Relaxed point defects in HfGeS4 (P2/m)

Each is one defect in a periodic cell, named by the atoms that it adds and removes. Nearby atoms may have rearranged, and its site needn't be the most stable one. Unless it was free, the lattice is the bulk crystal's, which may come from another functional.

One S vacancy (Ge12Hf12S47), relaxed in r2SCAN+rVV10:
71
Lattice="6.3672 -10.6409 0.0003 -6.3672 -10.6409 -0.0003 -19.0396 0 -12.1714" pbc="T T T"
S -16.603 -10.599 -11.282
S -19.736 -8.858 -11.274
S -16.603 -7.116 -11.282
S -16.578 -17.728 -11.246
S -19.764 -15.958 -11.236
S -16.586 -14.176 -11.242
S -19.767 -12.405 -11.243
S -13.397 -12.399 -11.236
S -22.945 -10.628 -11.246
S -13.392 -8.858 -11.237
S -19.767 -5.31 -11.243
S -16.586 -3.54 -11.242
S -14.638 -14.148 -8.253
S -14.638 -3.568 -8.253
S -14.659 -17.72 -8.24
S -14.632 -10.561 -8.173
S -8.292 -10.637 -8.24
S -14.632 -7.155 -8.173
S -11.38 -15.885 -7.97
S -17.749 -8.858 -7.976
S -11.38 -1.831 -7.97
S -11.384 -12.185 -7.891
S -11.384 -5.53 -7.891
Ge -12.965 -8.858 -7.731
Ge -13.54 -15.924 -7.437
Ge -7.173 -12.432 -7.437
Ge -13.573 -12.32 -7.425
Ge -7.169 -8.858 -7.422
Ge -13.573 -5.396 -7.425
Ge -11.154 -15.94 -5.751
Ge -4.787 -12.416 -5.751
Ge -4.762 -8.858 -5.76
Ge -11.208 -12.369 -5.677
Ge -11.208 -5.347 -5.677
S -6.981 -15.917 -5.175
S -13.348 -12.439 -5.175
S -6.944 -12.394 -5.215
S -13.325 -8.858 -5.235
S -6.92 -8.858 -5.206
S -6.944 -5.321 -5.215
S -10.044 -14.157 -4.924
S -3.677 -14.2 -4.923
S -9.977 -10.638 -4.856
S -3.661 -10.645 -4.929
S -9.977 -7.078 -4.856
S -3.661 -7.071 -4.929
Ge -11.306 -8.858 -4.6
S 1.413 -8.858 -2.061
S -1.741 -17.721 -1.962
S -4.942 -15.942 -1.969
S -1.755 -14.185 -1.959
S -4.942 -12.405 -1.972
S 1.425 -12.415 -1.968
S -8.109 -10.635 -1.963
S -1.759 -10.637 -1.973
S -4.939 -8.858 -1.97
S -1.759 -7.078 -1.973
S -4.942 -5.31 -1.972
S -1.755 -3.531 -1.959
Hf 0.364 -17.722 -0.516
Hf -2.833 -15.955 -0.51
Hf 0.346 -14.192 -0.514
Hf -2.842 -12.413 -0.524
Hf 3.534 -12.401 -0.51
Hf 0.325 -10.673 -0.526
Hf -6.003 -10.634 -0.517
Hf -2.83 -8.858 -0.528
Hf 3.599 -8.858 -0.517
Hf 0.325 -7.043 -0.526
Hf -2.842 -5.303 -0.524
Hf 0.346 -3.523 -0.514
